Relaxed surfaces of SiC (R3m)

Miller indices refer to the conventional cell with roughly a = 3.1 Å, c = 60.5 Å. A slab's termination, or an adsorbate's site, needn't be the most stable one. Unless it was free, the lattice is the bulk crystal's, which may come from another functional.

A (11-20) slab (40 C and 40 Si atoms), relaxed in r2SCAN:
80
Lattice="5.3331 0 0 1.7777 20.1372 0 0 0 19.8782" pbc="T T F"
C 5.329 1.81 6.84
C 5.316 14.389 6.84
C 1.731 4.314 6.92
C 5.318 6.876 6.857
C 3.54 9.383 6.865
C 1.766 11.889 6.863
C 3.578 16.892 6.92
C 5.322 19.452 6.855
Si 5.125 0.076 7.092
Si 1.572 2.577 7.103
Si 5.498 5.13 7.079
Si 3.74 7.643 7.105
Si 1.962 10.149 7.1
Si 5.517 12.653 7.086
Si 3.739 15.156 7.102
Si 5.143 17.708 7.08
Si 4.446 2.473 8.336
Si 0.894 7.509 8.347
Si 4.447 10.027 8.348
Si 2.664 12.541 8.345
Si 6.198 15.056 8.336
Si 4.422 20.094 8.344
C 2.677 1.836 8.384
C 4.429 4.359 8.379
Si 2.67 4.983 8.363
C 2.654 6.862 8.381
C 0.874 9.384 8.383
C 4.428 11.902 8.381
C 2.633 14.419 8.386
C 6.215 16.941 8.38
Si 2.642 17.566 8.362
C 2.659 19.447 8.378
C 5.311 1.864 9.939
Si 1.769 2.485 9.939
C 1.801 4.379 9.939
Si 5.352 5.007 9.939
C 5.359 6.896 9.939
Si 3.575 7.522 9.939
C 3.579 9.413 9.939
Si 1.795 10.04 9.939
C 1.798 11.933 9.939
Si 5.344 12.556 9.939
C 5.333 14.449 9.939
Si 3.542 15.069 9.939
C 3.511 16.965 9.939
Si 5.294 17.593 9.939
C 5.289 19.486 9.939
Si 7.077 20.107 9.939
C 2.677 1.836 11.494
Si 4.446 2.473 11.542
C 4.429 4.359 11.499
Si 2.67 4.983 11.516
C 2.654 6.862 11.498
Si 0.894 7.509 11.531
C 0.874 9.384 11.495
Si 4.447 10.027 11.53
C 4.428 11.902 11.497
Si 2.664 12.541 11.533
C 2.633 14.419 11.493
Si 6.198 15.056 11.543
C 6.215 16.941 11.498
Si 2.642 17.566 11.516
C 2.659 19.447 11.5
Si 4.422 20.094 11.534
Si 5.125 0.076 12.786
Si 1.572 2.577 12.775
Si 5.498 5.13 12.799
Si 3.74 7.643 12.774
Si 1.962 10.149 12.778
Si 5.517 12.653 12.792
Si 3.739 15.156 12.776
Si 5.143 17.708 12.798
C 5.329 1.81 13.038
C 1.731 4.314 12.958
C 5.318 6.876 13.021
C 3.54 9.383 13.013
C 1.766 11.889 13.016
C 5.316 14.389 13.038
C 3.578 16.892 12.958
C 5.322 19.452 13.023

A (11-20) slab with H added as an adsorbate (40 C, 1 H and 40 Si atoms, net moment 1 μB), relaxed in r2SCAN with the first 48 atoms held:
81
Lattice="5.3331 0 0 1.7777 20.1372 0 0 0 19.8782" pbc="T T F"
C 5.329 1.81 5.59
C 5.318 6.876 5.607
C 3.54 9.383 5.615
C 1.766 11.889 5.613
C 5.316 14.389 5.59
C 5.322 19.452 5.605
C 1.731 4.314 5.67
C 3.578 16.892 5.67
Si 5.125 0.076 5.842
Si 5.498 5.13 5.829
Si 1.962 10.149 5.85
Si 5.517 12.653 5.836
Si 5.143 17.708 5.83
Si 1.572 2.577 5.853
Si 3.74 7.643 5.855
Si 3.739 15.156 5.852
C 2.677 1.836 7.134
Si 4.446 2.473 7.086
C 4.429 4.359 7.129
Si 2.67 4.983 7.113
C 2.654 6.862 7.131
Si 0.894 7.509 7.097
C 0.874 9.384 7.133
Si 4.447 10.027 7.098
C 4.428 11.902 7.131
Si 2.664 12.541 7.095
C 2.633 14.419 7.136
Si 6.198 15.056 7.086
C 6.215 16.941 7.13
Si 2.642 17.566 7.112
C 2.659 19.447 7.128
Si 4.422 20.094 7.094
C 5.311 1.864 8.689
Si 1.769 2.485 8.689
C 1.801 4.379 8.689
Si 5.352 5.007 8.689
C 5.359 6.896 8.689
Si 3.575 7.522 8.689
C 3.579 9.413 8.689
Si 1.795 10.04 8.689
C 1.798 11.933 8.689
Si 5.344 12.556 8.689
C 5.333 14.449 8.689
Si 3.542 15.069 8.689
C 3.511 16.965 8.689
Si 5.294 17.593 8.689
C 5.289 19.486 8.689
Si 7.077 20.107 8.689
C 2.682 1.838 10.243
C 2.654 6.873 10.238
C 0.893 9.391 10.226
Si 4.461 10.034 10.223
C 2.635 14.422 10.24
C 6.215 16.949 10.245
C 2.661 19.453 10.248
Si 4.45 2.474 10.291
C 4.436 4.363 10.25
Si 2.674 4.981 10.261
Si 0.889 7.525 10.273
C 4.426 11.902 10.265
Si 2.649 12.534 10.299
Si 6.2 15.063 10.289
Si 2.641 17.571 10.265
Si 4.425 20.095 10.283
Si 5.128 0.078 11.536
Si 1.58 2.576 11.525
Si 3.745 7.579 11.526
Si 3.736 15.17 11.519
Si 5.141 17.711 11.547
Si 5.513 5.121 11.552
Si 5.534 12.685 11.551
C 1.747 4.314 11.711
Si 1.796 10.108 11.729
C 3.571 16.908 11.713
C 5.335 1.816 11.788
C 5.336 6.871 11.787
C 3.522 9.361 11.783
C 1.76 11.905 11.781
C 5.315 14.421 11.786
C 5.325 19.457 11.773
H 4.087 9.699 12.658

A (11-20) slab with H added as an adsorbate (40 C, 1 H and 40 Si atoms, net moment 1 μB), relaxed in r2SCAN with the first 48 atoms held:
81
Lattice="5.3331 0 0 1.7777 20.1372 0 0 0 19.8782" pbc="T T F"
C 5.329 1.81 5.59
C 5.318 6.876 5.607
C 3.54 9.383 5.615
C 1.766 11.889 5.613
C 5.316 14.389 5.59
C 5.322 19.452 5.605
C 1.731 4.314 5.67
C 3.578 16.892 5.67
Si 5.125 0.076 5.842
Si 5.498 5.13 5.829
Si 1.962 10.149 5.85
Si 5.517 12.653 5.836
Si 5.143 17.708 5.83
Si 1.572 2.577 5.853
Si 3.74 7.643 5.855
Si 3.739 15.156 5.852
C 2.677 1.836 7.134
Si 4.446 2.473 7.086
C 4.429 4.359 7.129
Si 2.67 4.983 7.113
C 2.654 6.862 7.131
Si 0.894 7.509 7.097
C 0.874 9.384 7.133
Si 4.447 10.027 7.098
C 4.428 11.902 7.131
Si 2.664 12.541 7.095
C 2.633 14.419 7.136
Si 6.198 15.056 7.086
C 6.215 16.941 7.13
Si 2.642 17.566 7.112
C 2.659 19.447 7.128
Si 4.422 20.094 7.094
C 5.311 1.864 8.689
Si 1.769 2.485 8.689
C 1.801 4.379 8.689
Si 5.352 5.007 8.689
C 5.359 6.896 8.689
Si 3.575 7.522 8.689
C 3.579 9.413 8.689
Si 1.795 10.04 8.689
C 1.798 11.933 8.689
Si 5.344 12.556 8.689
C 5.333 14.449 8.689
Si 3.542 15.069 8.689
C 3.511 16.965 8.689
Si 5.294 17.593 8.689
C 5.289 19.486 8.689
Si 7.077 20.107 8.689
C 2.676 1.854 10.227
C 4.443 4.346 10.242
Si 2.683 4.988 10.22
C 0.874 9.382 10.248
C 4.427 11.904 10.247
C 2.632 14.422 10.243
C 6.214 16.947 10.25
C 2.658 19.454 10.245
Si 4.454 2.452 10.288
C 2.66 6.862 10.251
Si 0.894 7.509 10.28
Si 4.445 10.032 10.278
Si 2.662 12.546 10.283
Si 6.197 15.062 10.293
Si 2.64 17.574 10.265
Si 4.421 20.107 10.277
Si 5.124 0.089 11.535
Si 5.473 5.15 11.521
Si 3.741 7.663 11.526
Si 1.96 10.161 11.527
Si 5.514 12.662 11.542
Si 3.737 15.166 11.524
Si 5.139 17.722 11.549
Si 1.693 2.463 11.708
C 3.575 16.9 11.708
C 5.35 1.826 11.765
C 1.762 4.352 11.755
C 5.315 6.881 11.794
C 3.538 9.396 11.768
C 1.761 11.897 11.768
C 5.312 14.396 11.789
C 5.317 19.465 11.769
H 2.253 4.755 12.647

A (11-20) slab with H added as an adsorbate (40 C, 1 H and 40 Si atoms, net moment 1 μB), relaxed in r2SCAN with the first 48 atoms held:
81
Lattice="5.3331 0 0 1.7777 20.1372 0 0 0 19.8782" pbc="T T F"
C 5.329 1.81 5.59
C 5.318 6.876 5.607
C 3.54 9.383 5.615
C 1.766 11.889 5.613
C 5.316 14.389 5.59
C 5.322 19.452 5.605
C 1.731 4.314 5.67
C 3.578 16.892 5.67
Si 5.125 0.076 5.842
Si 5.498 5.13 5.829
Si 1.962 10.149 5.85
Si 5.517 12.653 5.836
Si 5.143 17.708 5.83
Si 1.572 2.577 5.853
Si 3.74 7.643 5.855
Si 3.739 15.156 5.852
C 2.677 1.836 7.134
Si 4.446 2.473 7.086
C 4.429 4.359 7.129
Si 2.67 4.983 7.113
C 2.654 6.862 7.131
Si 0.894 7.509 7.097
C 0.874 9.384 7.133
Si 4.447 10.027 7.098
C 4.428 11.902 7.131
Si 2.664 12.541 7.095
C 2.633 14.419 7.136
Si 6.198 15.056 7.086
C 6.215 16.941 7.13
Si 2.642 17.566 7.112
C 2.659 19.447 7.128
Si 4.422 20.094 7.094
C 5.311 1.864 8.689
Si 1.769 2.485 8.689
C 1.801 4.379 8.689
Si 5.352 5.007 8.689
C 5.359 6.896 8.689
Si 3.575 7.522 8.689
C 3.579 9.413 8.689
Si 1.795 10.04 8.689
C 1.798 11.933 8.689
Si 5.344 12.556 8.689
C 5.333 14.449 8.689
Si 3.542 15.069 8.689
C 3.511 16.965 8.689
Si 5.294 17.593 8.689
C 5.289 19.486 8.689
Si 7.077 20.107 8.689
C 2.687 1.838 10.233
C 4.443 4.387 10.23
C 2.649 6.856 10.235
Si 0.905 7.505 10.231
C 2.634 14.42 10.243
C 6.216 16.942 10.249
C 2.661 19.449 10.247
Si 4.451 2.492 10.289
Si 2.668 4.953 10.276
C 0.879 9.379 10.253
Si 4.452 10.028 10.277
C 4.429 11.899 10.25
Si 2.666 12.548 10.281
Si 6.2 15.061 10.293
Si 2.641 17.574 10.265
Si 4.424 20.104 10.282
Si 5.131 0.091 11.533
Si 1.613 2.584 11.549
Si 3.684 7.653 11.514
Si 1.965 10.166 11.527
Si 5.516 12.661 11.542
Si 3.738 15.163 11.527
Si 5.144 17.721 11.547
C 5.256 6.811 11.647
C 1.736 4.318 11.697
C 3.581 16.895 11.704
C 5.353 1.816 11.767
Si 5.37 4.949 11.829
C 3.543 9.388 11.772
C 1.766 11.897 11.766
C 5.314 14.391 11.787
C 5.326 19.459 11.77
H 4.62 4.552 13.039

A (11-20) slab (40 C and 40 Si atoms), relaxed in HSE06+D4 with the first 48 atoms held:
80
Lattice="5.3331 0 0 1.7777 20.1372 0 0 0 19.8782" pbc="T T F"
C 5.329 1.81 5.59
C 5.318 6.876 5.607
C 3.54 9.383 5.615
C 1.766 11.889 5.613
C 5.316 14.389 5.59
C 5.322 19.452 5.605
C 1.731 4.314 5.67
C 3.578 16.892 5.67
Si 5.125 0.076 5.842
Si 5.498 5.13 5.829
Si 1.962 10.149 5.85
Si 5.517 12.653 5.836
Si 5.143 17.708 5.83
Si 1.572 2.577 5.853
Si 3.74 7.643 5.855
Si 3.739 15.156 5.852
C 2.677 1.836 7.134
Si 4.446 2.473 7.086
C 4.429 4.359 7.129
Si 2.67 4.983 7.113
C 2.654 6.862 7.131
Si 0.894 7.509 7.097
C 0.874 9.384 7.133
Si 4.447 10.027 7.098
C 4.428 11.902 7.131
Si 2.664 12.541 7.095
C 2.633 14.419 7.136
Si 6.198 15.056 7.086
C 6.215 16.941 7.13
Si 2.642 17.566 7.112
C 2.659 19.447 7.128
Si 4.422 20.094 7.094
C 5.311 1.864 8.689
Si 1.769 2.485 8.689
C 1.801 4.379 8.689
Si 5.352 5.007 8.689
C 5.359 6.896 8.689
Si 3.575 7.522 8.689
C 3.579 9.413 8.689
Si 1.795 10.04 8.689
C 1.798 11.933 8.689
Si 5.344 12.556 8.689
C 5.333 14.449 8.689
Si 3.542 15.069 8.689
C 3.511 16.965 8.689
Si 5.294 17.593 8.689
C 5.289 19.486 8.689
Si 7.077 20.107 8.689
C 2.677 1.835 10.231
C 4.422 4.357 10.234
C 2.65 6.859 10.234
C 0.872 9.382 10.231
C 4.426 11.899 10.233
C 2.634 14.418 10.229
C 6.223 16.94 10.234
C 2.663 19.444 10.236
Si 4.44 2.475 10.273
Si 2.668 4.982 10.25
Si 0.895 7.511 10.263
Si 4.449 10.028 10.263
Si 2.668 12.543 10.266
Si 6.205 15.057 10.274
Si 2.643 17.565 10.251
Si 4.419 20.096 10.267
Si 5.122 0.078 11.501
Si 1.56 2.582 11.488
Si 5.498 5.134 11.514
Si 3.741 7.645 11.49
Si 1.966 10.151 11.495
Si 5.523 12.655 11.507
Si 3.751 15.16 11.488
Si 5.144 17.711 11.513
C 1.723 4.314 11.684
C 5.313 6.874 11.742
C 3.536 9.38 11.735
C 1.763 11.886 11.737
C 3.586 16.891 11.684
C 5.326 19.449 11.744
C 5.328 1.808 11.758
C 5.318 14.386 11.758

A (11-20) slab with H added as an adsorbate (40 C, 1 H and 40 Si atoms, net moment 1 μB), relaxed in HSE06+D4 with the first 48 atoms held:
81
Lattice="5.3331 0 0 1.7777 20.1372 0 0 0 19.8782" pbc="T T F"
C 5.329 1.81 5.59
C 5.318 6.876 5.607
C 3.54 9.383 5.615
C 1.766 11.889 5.613
C 5.316 14.389 5.59
C 5.322 19.452 5.605
C 1.731 4.314 5.67
C 3.578 16.892 5.67
Si 5.125 0.076 5.842
Si 5.498 5.13 5.829
Si 1.962 10.149 5.85
Si 5.517 12.653 5.836
Si 5.143 17.708 5.83
Si 1.572 2.577 5.853
Si 3.74 7.643 5.855
Si 3.739 15.156 5.852
C 2.677 1.836 7.134
Si 4.446 2.473 7.086
C 4.429 4.359 7.129
Si 2.67 4.983 7.113
C 2.654 6.862 7.131
Si 0.894 7.509 7.097
C 0.874 9.384 7.133
Si 4.447 10.027 7.098
C 4.428 11.902 7.131
Si 2.664 12.541 7.095
C 2.633 14.419 7.136
Si 6.198 15.056 7.086
C 6.215 16.941 7.13
Si 2.642 17.566 7.112
C 2.659 19.447 7.128
Si 4.422 20.094 7.094
C 5.311 1.864 8.689
Si 1.769 2.485 8.689
C 1.801 4.379 8.689
Si 5.352 5.007 8.689
C 5.359 6.896 8.689
Si 3.575 7.522 8.689
C 3.579 9.413 8.689
Si 1.795 10.04 8.689
C 1.798 11.933 8.689
Si 5.344 12.556 8.689
C 5.333 14.449 8.689
Si 3.542 15.069 8.689
C 3.511 16.965 8.689
Si 5.294 17.593 8.689
C 5.289 19.486 8.689
Si 7.077 20.107 8.689
C 2.681 1.838 10.23
C 4.427 4.361 10.236
Si 2.672 4.98 10.246
C 2.649 6.87 10.226
C 0.892 9.39 10.208
Si 4.467 10.039 10.206
C 4.426 11.902 10.248
C 2.635 14.421 10.226
C 6.222 16.948 10.23
Si 2.643 17.57 10.249
C 2.665 19.45 10.234
Si 4.444 2.475 10.273
Si 0.891 7.529 10.253
Si 2.653 12.535 10.281
Si 6.206 15.064 10.27
Si 4.422 20.096 10.266
Si 5.125 0.08 11.501
Si 1.566 2.58 11.487
Si 5.511 5.124 11.514
Si 3.753 7.588 11.484
Si 5.541 12.685 11.518
Si 3.749 15.173 11.481
Si 5.141 17.712 11.512
C 1.737 4.314 11.686
Si 1.794 10.105 11.713
C 3.579 16.906 11.688
C 5.329 19.454 11.744
C 5.331 1.813 11.759
C 5.331 6.869 11.755
C 3.528 9.363 11.75
C 1.76 11.905 11.752
C 5.318 14.418 11.757
H 4.091 9.69 12.63
